Relaxed structures: P21 HfZrO4(001) [ferroelectric hafnia (100)] on Pnna GeAsSe(001)

2 cells of HfZrO4(001) on 1 of GeAsSe(001), with [100] along [100]; the film is strained by +1.0% and +0.7% in the plane and −0.4% along its normal. The learned potential PET-MAD placed the film on the substrate, for up to three pairs of terminations. DFT then relaxed up to 6 Å on each side of the interface, with the rest of the substrate held and the rest of the film rigid, and the same atoms of each slab alone.

The interface (16 As, 16 Ge, 16 Hf, 64 O, 16 Se and 16 Zr atoms), relaxed in r2SCAN+rVV10:
144
Lattice="5.0911 0 0 0 10.1889 0 0 0 57.6" pbc="T T F"
Se 4.739 1.583 7.13
Se 2.9 8.609 7.128
As 2.148 4.232 7.406
As 0.402 5.965 7.405
Ge 3.823 0 8.613
Ge 1.03 2.556 8.805
Ge 1.521 7.64 8.806
Ge 3.821 5.096 9.009
As 2.145 0.879 10.205
As 0.406 9.315 10.21
Se 4.718 3.491 10.484
Se 2.925 6.698 10.484
Se 2.181 3.502 13.107
Se 0.365 6.687 13.107
As 4.691 0.873 13.342
As 2.945 9.316 13.342
Ge 1.273 5.094 14.593
Ge 3.595 2.547 14.769
Ge 4.041 7.642 14.769
Ge 1.273 0 14.944
As 4.691 4.222 16.195
As 2.945 5.967 16.195
Se 2.181 1.592 16.43
Se 0.365 8.597 16.43
Se 4.726 1.592 19.029
Se 2.91 8.597 19.029
As 2.146 4.222 19.264
As 0.4 5.967 19.264
Ge 3.818 0 20.515
Ge 1.05 2.547 20.69
Ge 1.496 7.642 20.69
Ge 3.818 5.094 20.866
As 2.146 0.873 22.117
As 0.4 9.316 22.117
Se 4.726 3.502 22.352
Se 2.91 6.687 22.352
Se 2.169 3.49 24.964
Se 0.338 6.673 24.997
As 4.661 0.847 25.127
As 2.92 9.273 25.161
Ge 1.259 5.07 26.462
Ge 3.614 2.511 26.591
Ge 3.99 7.629 26.64
Ge 1.241 10.183 26.726
As 4.678 4.181 28.027
As 2.928 5.926 28.041
Se 2.176 1.557 28.203
Se 0.337 8.627 28.237
O 5.013 1.375 30.079
O 0.031 6.378 30.097
O 2.509 3.714 30.325
O 2.595 8.743 30.288
Hf 3.849 0.023 30.945
Hf 3.854 5.119 30.993
Hf 1.199 2.492 31.206
Hf 1.247 7.595 31.201
O 2.323 0.92 31.833
O 2.36 6.044 31.889
O 4.931 3.825 32.112
O 4.969 8.935 32.062
O 4.964 1.26 32.639
O 4.982 6.358 32.645
O 2.216 3.345 33.008
O 2.238 8.461 32.996
Zr 1.185 5.074 33.6
Zr 1.181 10.172 33.584
Zr 3.842 2.499 33.872
Zr 3.841 7.588 33.867
O 2.853 0.733 34.463
O 2.858 5.826 34.474
O 0.124 3.785 34.892
O 0.121 8.879 34.876
O 0.152 1.229 35.201
O 0.156 6.323 35.203
O 2.841 3.261 35.661
O 2.841 8.355 35.661
Hf 3.871 5.061 36.193
Hf 3.871 10.155 36.193
Hf 1.145 2.513 36.522
Hf 1.145 7.608 36.522
O 2.172 0.71 37.053
O 2.172 5.804 37.053
O 4.857 3.788 37.56
O 4.857 8.882 37.56
O 4.868 1.243 37.746
O 4.868 6.338 37.746
O 2.142 3.245 38.266
O 2.142 8.339 38.266
Zr 1.155 5.077 38.81
Zr 1.155 10.171 38.81
Zr 3.857 2.53 39.131
Zr 3.857 7.624 39.131
O 2.87 0.7 39.676
O 2.87 5.795 39.676
O 0.146 3.792 40.195
O 0.146 8.886 40.195
O 0.155 1.243 40.381
O 0.155 6.338 40.381
O 2.84 3.261 40.887
O 2.84 8.355 40.887
Hf 3.869 5.061 41.419
Hf 3.869 10.155 41.419
Hf 1.144 2.513 41.748
Hf 1.144 7.608 41.748
O 2.171 0.71 42.279
O 2.171 5.804 42.279
O 4.856 3.788 42.786
O 4.856 8.882 42.786
O 4.867 1.243 42.972
O 4.867 6.338 42.972
O 2.141 3.245 43.492
O 2.141 8.339 43.492
Zr 1.154 5.077 44.036
Zr 1.154 10.171 44.036
Zr 3.856 2.53 44.357
Zr 3.856 7.624 44.357
O 2.869 0.7 44.902
O 2.869 5.795 44.902
O 0.134 3.781 45.36
O 0.134 8.876 45.36
O 0.141 1.24 45.697
O 0.141 6.334 45.697
O 2.804 3.325 46.087
O 2.804 8.42 46.087
Hf 3.853 5.041 46.672
Hf 3.853 10.135 46.672
Hf 1.177 2.517 46.978
Hf 1.177 7.611 46.978
O 2.311 0.872 47.591
O 2.311 5.966 47.591
O 4.933 3.783 47.898
O 4.933 8.878 47.898
O 4.981 1.248 48.44
O 4.981 6.343 48.44
O 2.28 3.459 48.696
O 2.28 8.554 48.696
Zr 1.198 5.016 49.401
Zr 1.198 10.11 49.401
Zr 3.818 2.523 49.535
Zr 3.818 7.617 49.535
O 2.527 1.114 50.321
O 2.527 6.208 50.321
O 5.01 3.805 50.488
O 5.01 8.9 50.488

The strained slab of P21 HfZrO4(001) [ferroelectric hafnia (100)] alone (16 Hf, 64 O and 16 Zr atoms), relaxed in r2SCAN+rVV10:
96
Lattice="5.0911 0 0 0 10.1889 0 0 0 33.6" pbc="T T F"
O 5.048 1.279 6.6
O 5.048 6.374 6.6
O 2.542 3.674 6.806
O 2.542 8.768 6.806
Hf 3.843 0 7.52
Hf 3.843 5.094 7.52
Hf 1.215 2.47 7.695
Hf 1.215 7.564 7.695
O 2.331 0.929 8.38
O 2.331 6.024 8.38
O 4.956 3.796 8.602
O 4.956 8.89 8.602
O 4.961 1.229 9.163
O 4.961 6.323 9.164
O 2.239 3.351 9.506
O 2.239 8.445 9.506
Zr 1.177 5.05 10.112
Zr 1.177 10.144 10.112
Zr 3.834 2.472 10.389
Zr 3.834 7.567 10.389
O 2.845 0.713 10.989
O 2.845 5.807 10.989
O 0.116 3.76 11.401
O 0.116 8.854 11.401
O 0.146 1.203 11.724
O 0.146 6.298 11.723
O 2.833 3.236 12.181
O 2.833 8.33 12.181
Hf 3.862 5.036 12.713
Hf 3.862 10.13 12.713
Hf 1.136 2.488 13.043
Hf 1.136 7.582 13.043
O 2.164 0.684 13.574
O 2.164 5.779 13.574
O 4.848 3.762 14.08
O 4.848 8.857 14.08
O 4.859 1.218 14.266
O 4.859 6.313 14.266
O 2.133 3.22 14.786
O 2.133 8.314 14.786
Zr 1.147 5.052 15.331
Zr 1.147 10.146 15.331
Zr 3.848 2.504 15.651
Zr 3.848 7.599 15.651
O 2.861 0.675 16.196
O 2.861 5.77 16.196
O 0.138 3.767 16.715
O 0.138 8.861 16.715
O 0.146 1.218 16.901
O 0.146 6.312 16.901
O 2.832 3.236 17.407
O 2.832 8.33 17.407
Hf 3.861 5.036 17.939
Hf 3.861 10.13 17.939
Hf 1.135 2.488 18.269
Hf 1.135 7.582 18.269
O 2.163 0.684 18.799
O 2.163 5.779 18.799
O 4.847 3.762 19.306
O 4.847 8.857 19.306
O 4.858 1.218 19.492
O 4.858 6.313 19.492
O 2.132 3.22 20.012
O 2.132 8.314 20.012
Zr 1.145 5.052 20.556
Zr 1.145 10.146 20.556
Zr 3.847 2.504 20.877
Zr 3.847 7.599 20.877
O 2.86 0.675 21.422
O 2.86 5.77 21.422
O 0.125 3.756 21.88
O 0.125 8.851 21.88
O 0.133 1.214 22.217
O 0.133 6.309 22.217
O 2.795 3.3 22.607
O 2.795 8.395 22.607
Hf 3.844 5.016 23.192
Hf 3.844 10.11 23.192
Hf 1.169 2.491 23.498
Hf 1.169 7.586 23.498
O 2.302 0.847 24.112
O 2.302 5.941 24.112
O 4.924 3.758 24.418
O 4.924 8.852 24.418
O 4.972 1.223 24.96
O 4.972 6.318 24.96
O 2.271 3.434 25.216
O 2.271 8.529 25.216
Zr 1.189 4.99 25.921
Zr 1.189 10.085 25.921
Zr 3.809 2.498 26.055
Zr 3.809 7.592 26.055
O 2.519 1.088 26.841
O 2.519 6.183 26.841
O 5.001 3.78 27.008
O 5.001 8.874 27.008

The interface (16 As, 16 Ge, 16 Hf, 64 O, 16 Se and 16 Zr atoms), relaxed in r2SCAN+rVV10:
144
Lattice="5.0911 0 0 0 10.1889 0 0 0 57.6" pbc="T T F"
Se 4.739 1.583 7.118
Se 2.9 8.609 7.116
As 2.148 4.232 7.394
As 0.402 5.965 7.393
Ge 3.823 0 8.6
Ge 1.03 2.556 8.792
Ge 1.521 7.64 8.794
Ge 3.821 5.096 8.997
As 2.145 0.879 10.193
As 0.406 9.315 10.198
Se 4.718 3.491 10.472
Se 2.925 6.698 10.472
Se 2.181 3.502 13.095
Se 0.365 6.687 13.095
As 4.691 0.873 13.33
As 2.945 9.316 13.33
Ge 1.273 5.094 14.581
Ge 3.595 2.547 14.756
Ge 4.041 7.642 14.756
Ge 1.273 0 14.932
As 4.691 4.222 16.183
As 2.945 5.967 16.183
Se 2.181 1.592 16.418
Se 0.365 8.597 16.418
Se 4.726 1.592 19.017
Se 2.91 8.597 19.017
As 2.146 4.222 19.252
As 0.4 5.967 19.252
Ge 3.818 0 20.503
Ge 1.05 2.547 20.678
Ge 1.496 7.642 20.678
Ge 3.818 5.094 20.854
As 2.146 0.873 22.104
As 0.4 9.316 22.104
Se 4.726 3.502 22.339
Se 2.91 6.687 22.339
Se 2.197 3.454 24.98
Se 0.367 6.642 24.957
As 2.965 9.277 25.128
As 4.703 0.851 25.153
Ge 1.28 5.056 26.447
Ge 3.636 2.5 26.625
Ge 4.015 7.611 26.59
Ge 1.291 10.134 26.718
As 4.707 4.194 28.028
As 2.952 5.934 28.021
Se 2.195 1.505 28.225
Se 0.368 8.568 28.201
O 2.556 3.715 30.119
O 2.657 8.708 30.094
O 5.037 1.353 30.292
O 0.036 6.377 30.314
Zr 3.815 4.957 31.047
Zr 3.816 10.048 30.991
Zr 1.326 2.47 31.206
Zr 1.369 7.57 31.21
O 0.262 4.048 31.916
O 0.289 9.166 31.861
O 2.658 1.124 32.115
O 2.691 6.235 32.169
O 2.704 3.699 32.684
O 2.715 8.799 32.675
O 0.269 1.563 33.012
O 0.282 6.667 33.02
Hf 1.377 4.978 33.609
Hf 1.379 10.071 33.591
Hf 3.796 2.459 33.912
Hf 3.793 7.55 33.913
O 4.826 4.193 34.498
O 4.831 9.286 34.485
O 2.417 1.163 34.878
O 2.414 6.258 34.895
O 2.411 3.721 35.219
O 2.415 8.816 35.216
O 4.771 1.714 35.679
O 4.771 6.809 35.679
Zr 3.784 4.977 36.224
Zr 3.784 10.071 36.224
Zr 1.395 2.43 36.545
Zr 1.395 7.524 36.545
O 0.408 4.259 37.089
O 0.408 9.353 37.089
O 2.775 1.168 37.609
O 2.775 6.262 37.609
O 2.784 3.716 37.795
O 2.784 8.811 37.795
O 0.378 1.699 38.3
O 0.378 6.793 38.3
Hf 1.407 4.993 38.833
Hf 1.407 10.088 38.833
Hf 3.773 2.446 39.162
Hf 3.773 7.541 39.162
O 4.8 4.25 39.693
O 4.8 9.344 39.693
O 2.394 1.172 40.2
O 2.394 6.266 40.2
O 2.405 3.716 40.386
O 2.405 8.81 40.386
O 4.77 1.714 40.905
O 4.77 6.809 40.905
Zr 3.783 4.977 41.45
Zr 3.783 10.071 41.45
Zr 1.393 2.43 41.771
Zr 1.393 7.524 41.771
O 0.406 4.259 42.315
O 0.406 9.353 42.315
O 2.774 1.168 42.835
O 2.774 6.262 42.835
O 2.782 3.716 43.021
O 2.782 8.811 43.021
O 0.377 1.699 43.526
O 0.377 6.793 43.526
Hf 1.406 4.993 44.059
Hf 1.406 10.088 44.059
Hf 3.772 2.446 44.388
Hf 3.772 7.541 44.388
O 4.799 4.25 44.919
O 4.799 9.344 44.919
O 2.402 1.185 45.374
O 2.402 6.28 45.374
O 2.424 3.725 45.7
O 2.424 8.82 45.7
O 4.797 1.671 46.113
O 4.797 6.766 46.113
Zr 3.799 5.011 46.713
Zr 3.799 10.105 46.713
Zr 1.367 2.435 46.989
Zr 1.367 7.529 46.989
O 0.293 4.122 47.608
O 0.293 9.217 47.608
O 2.676 1.164 47.935
O 2.676 6.258 47.935
O 2.68 3.699 48.503
O 2.68 8.794 48.503
O 0.22 1.466 48.728
O 0.22 6.56 48.728
Hf 1.334 5.024 49.414
Hf 1.334 10.118 49.414
Hf 3.801 2.408 49.584
Hf 3.801 7.503 49.584
O 0.006 3.816 50.316
O 0.006 8.91 50.316
O 2.593 1.125 50.505
O 2.593 6.22 50.505

The strained slab of P21 HfZrO4(001) [ferroelectric hafnia (100)] alone (16 Hf, 64 O and 16 Zr atoms), relaxed in r2SCAN+rVV10:
96
Lattice="5.0911 0 0 0 10.1889 0 0 0 33.6" pbc="T T F"
O 2.647 3.689 6.599
O 2.648 8.783 6.599
O 0.032 1.301 6.782
O 0.032 6.396 6.782
Zr 3.84 4.965 7.545
Zr 3.84 10.06 7.545
Zr 1.371 2.483 7.684
Zr 1.372 7.577 7.684
O 0.294 4.044 8.388
O 0.294 9.139 8.387
O 2.682 1.148 8.638
O 2.683 6.243 8.639
O 2.729 3.713 9.185
O 2.729 8.808 9.185
O 0.272 1.548 9.503
O 0.272 6.643 9.504
Hf 1.389 4.978 10.102
Hf 1.389 10.073 10.102
Hf 3.807 2.455 10.412
Hf 3.807 7.549 10.412
O 4.846 4.184 10.994
O 4.846 9.278 10.994
O 2.428 1.161 11.385
O 2.428 6.255 11.385
O 2.429 3.717 11.721
O 2.429 8.812 11.721
O 4.785 1.709 12.181
O 4.785 6.804 12.181
Zr 3.799 4.971 12.726
Zr 3.799 10.066 12.726
Zr 1.409 2.425 13.046
Zr 1.409 7.519 13.046
O 0.422 4.254 13.591
O 0.422 9.348 13.591
O 2.789 1.162 14.11
O 2.789 6.257 14.11
O 2.798 3.711 14.296
O 2.798 8.806 14.296
O 0.392 1.693 14.802
O 0.392 6.788 14.802
Hf 1.421 4.988 15.334
Hf 1.421 10.082 15.334
Hf 3.787 2.441 15.664
Hf 3.787 7.535 15.664
O 4.814 4.245 16.195
O 4.814 9.339 16.195
O 2.408 1.167 16.701
O 2.408 6.261 16.701
O 2.419 3.711 16.887
O 2.419 8.805 16.887
O 4.784 1.709 17.407
O 4.784 6.804 17.407
Zr 3.797 4.971 17.952
Zr 3.797 10.066 17.952
Zr 1.408 2.425 18.272
Zr 1.408 7.519 18.272
O 0.421 4.254 18.817
O 0.421 9.348 18.817
O 2.788 1.162 19.336
O 2.788 6.257 19.336
O 2.797 3.711 19.522
O 2.797 8.806 19.522
O 0.391 1.693 20.028
O 0.391 6.788 20.028
Hf 1.42 4.988 20.56
Hf 1.42 10.082 20.56
Hf 3.786 2.441 20.89
Hf 3.786 7.535 20.89
O 4.813 4.245 21.421
O 4.813 9.339 21.421
O 2.417 1.18 21.875
O 2.417 6.274 21.875
O 2.439 3.72 22.201
O 2.439 8.815 22.201
O 4.811 1.666 22.614
O 4.811 6.76 22.614
Zr 3.814 5.005 23.214
Zr 3.814 10.1 23.214
Zr 1.381 2.43 23.491
Zr 1.381 7.524 23.491
O 0.308 4.117 24.11
O 0.308 9.211 24.11
O 2.691 1.159 24.437
O 2.691 6.253 24.437
O 2.694 3.694 25.004
O 2.694 8.788 25.004
O 0.234 1.46 25.229
O 0.234 6.555 25.229
Hf 1.348 5.019 25.915
Hf 1.348 10.113 25.915
Hf 3.815 2.403 26.085
Hf 3.815 7.498 26.085
O 0.021 3.811 26.817
O 0.021 8.905 26.817
O 2.607 1.12 27.006
O 2.607 6.214 27.006
